Relaxed structures: Hf2Co6B

The outermost plane of Co on both faces of a (111) film of Hf2Co6B was replaced by Fe, Ni or Ir. The film has 18 atoms in its cell. They relaxed, at the in-plane lattice that an earlier step gave it.

A (111) film of Hf2Co6B, about 9 Å thick (on the ordered crystal's own axes), spin-polarized, relaxed in PBEsol:
18
Lattice="5.2605 0 0 -2.6302 4.5557 0 0 0 19.5364" pbc="T T F"
Hf 0 0 6.54
Co 2.63 0.093 6.574
Co 1.396 2.231 6.574
Co 3.865 2.231 6.574
B 0 3.037 7.621
Co 0 1.428 8.727
Hf 2.63 1.519 8.701
Co -1.393 3.842 8.727
Co 1.393 3.842 8.727
Co 1.237 0.714 10.809
Co 4.024 0.714 10.809
Hf 0 3.037 10.836
Co 2.63 3.127 10.809
B 2.63 1.519 11.916
Hf 0 0 12.996
Co -1.235 2.324 12.962
Co 1.235 2.324 12.962
Co 0 4.463 12.962

A (111) film of Hf2Co6B, about 9 Å thick (on the ordered crystal's own axes), spin-polarized, relaxed in r2SCAN (doubtful):
18
Lattice="5.2605 0 0 -2.6302 4.5557 0 0 0 19.5364" pbc="T T F"
Co 2.63 0.047 6.443
Co 1.356 2.254 6.443
Co 3.905 2.254 6.443
Hf 0 0 6.556
B 0 3.037 7.584
Hf 2.63 1.519 8.617
Co 0 1.454 8.734
Co -1.371 3.829 8.734
Co 1.371 3.829 8.734
Co 1.259 0.727 10.802
Co 4.002 0.727 10.802
Co 2.63 3.102 10.802
Hf 0 3.037 10.919
B 2.63 1.519 11.952
Hf 0 0 12.98
Co -1.274 2.301 13.094
Co 1.274 2.301 13.094
Co 0 4.509 13.094

A (111) film of Hf2Co6B, about 9 Å thick (on the ordered crystal's own axes), with Fe for the outermost Co, spin-polarized, relaxed in PBEsol:
18
Lattice="5.2605 0 0 -2.6302 4.5557 0 0 0 19.4559" pbc="T T F"
Fe 2.63 0.082 6.431
Fe 1.386 2.237 6.431
Fe 3.874 2.237 6.431
Hf 0 0 6.471
B 0 3.037 7.6
Co 0 1.433 8.665
Hf 2.63 1.519 8.716
Co -1.389 3.839 8.665
Co 1.389 3.839 8.665
Hf 0 3.037 10.74
Co 1.241 0.717 10.791
Co 4.019 0.717 10.791
Co 2.63 3.123 10.791
B 2.63 1.519 11.856
Hf 0 0 12.985
Fe -1.244 2.319 13.025
Fe 1.244 2.319 13.025
Fe 0 4.474 13.025

A (111) film of Hf2Co6B, about 9 Å thick (on the ordered crystal's own axes), with Fe for the outermost Co, spin-polarized, relaxed in r2SCAN:
18
Lattice="5.2605 0 0 -2.6302 4.5557 0 0 0 19.4559" pbc="T T F"
Fe 2.63 0.07 6.245
Fe 1.376 2.243 6.245
Fe 3.884 2.243 6.245
Hf 0 0 6.485
B 0 3.037 7.509
Co 0 1.466 8.668
Hf 2.63 1.519 8.671
Co -1.361 3.823 8.668
Co 1.361 3.823 8.668
Co 1.27 0.733 10.788
Co 3.991 0.733 10.788
Hf 0 3.037 10.785
Co 2.63 3.09 10.788
B 2.63 1.519 11.947
Hf 0 0 12.971
Fe -1.254 2.313 13.211
Fe 1.254 2.313 13.211
Fe 0 4.485 13.211

A (111) film of Hf2Co6B, about 9 Å thick (on the ordered crystal's own axes), with Ni for the outermost Co, spin-polarized, relaxed in PBEsol:
18
Lattice="5.2605 0 0 -2.6302 4.5557 0 0 0 19.4559" pbc="T T F"
Ni 2.63 0.091 6.493
Ni 1.394 2.232 6.493
Ni 3.866 2.232 6.493
Hf 0 0 6.561
B 0 3.037 7.572
Hf 2.63 1.519 8.644
Co 0 1.444 8.69
Co -1.38 3.834 8.69
Co 1.38 3.834 8.69
Co 1.25 0.722 10.766
Co 4.01 0.722 10.766
Hf 0 3.037 10.812
Co 2.63 3.112 10.766
B 2.63 1.519 11.884
Hf 0 0 12.895
Ni -1.236 2.324 12.963
Ni 1.236 2.324 12.963
Ni 0 4.464 12.963

A (111) film of Hf2Co6B, about 9 Å thick (on the ordered crystal's own axes), with Ni for the outermost Co, spin-polarized, relaxed in r2SCAN (doubtful):
18
Lattice="5.2605 0 0 -2.6302 4.5557 0 0 0 19.4559" pbc="T T F"
Ni 2.63 0.08 6.436
Ni 1.384 2.238 6.436
Ni 3.876 2.238 6.436
Hf 0 0 6.496
B 0 3.037 7.529
Hf 2.63 1.519 8.601
Co 0 1.452 8.691
Co -1.373 3.83 8.691
Co 1.373 3.83 8.691
Co 1.257 0.726 10.765
Co 4.003 0.726 10.765
Co 2.63 3.104 10.765
Hf 0 3.037 10.854
B 2.63 1.519 11.926
Hf 0 0 12.96
Ni -1.246 2.318 13.02
Ni 1.246 2.318 13.02
Ni 0 4.476 13.02

A (111) film of Hf2Co6B, about 9 Å thick (on the ordered crystal's own axes), with Ir for the outermost Co, spin-polarized, relaxed in PBEsol:
18
Lattice="5.2605 0 0 -2.6302 4.5557 0 0 0 19.4559" pbc="T T F"
Hf 0 0 6.328
Ir 2.63 0.039 6.376
Ir 1.348 2.259 6.376
Ir 3.912 2.259 6.376
B 0 3.037 7.717
Hf 2.63 1.519 8.637
Co 0 1.394 8.716
Co -1.423 3.859 8.716
Co 1.423 3.859 8.716
Co 1.207 0.697 10.74
Co 4.054 0.697 10.74
Co 2.63 3.162 10.74
Hf 0 3.037 10.819
B 2.63 1.519 11.739
Hf 0 0 13.128
Ir -1.282 2.297 13.08
Ir 1.282 2.297 13.08
Ir 0 4.517 13.08

A (111) film of Hf2Co6B, about 9 Å thick (on the ordered crystal's own axes), with Ir for the outermost Co, spin-polarized, relaxed in r2SCAN (doubtful):
18
Lattice="5.2605 0 0 -2.6302 4.5557 0 0 0 19.4559" pbc="T T F"
Hf 0 0 6.234
Ir 2.63 0.039 6.331
Ir 1.349 2.258 6.331
Ir 3.911 2.258 6.331
B 0 3.037 7.659
Hf 2.63 1.519 8.615
Co 0 1.402 8.682
Co -1.416 3.855 8.682
Co 1.416 3.855 8.682
Co 1.214 0.701 10.774
Co 4.046 0.701 10.774
Hf 0 3.037 10.841
Co 2.63 3.153 10.774
B 2.63 1.519 11.797
Ir -1.281 2.298 13.124
Ir 1.281 2.298 13.124
Ir 0 4.516 13.124
Hf 0 0 13.221
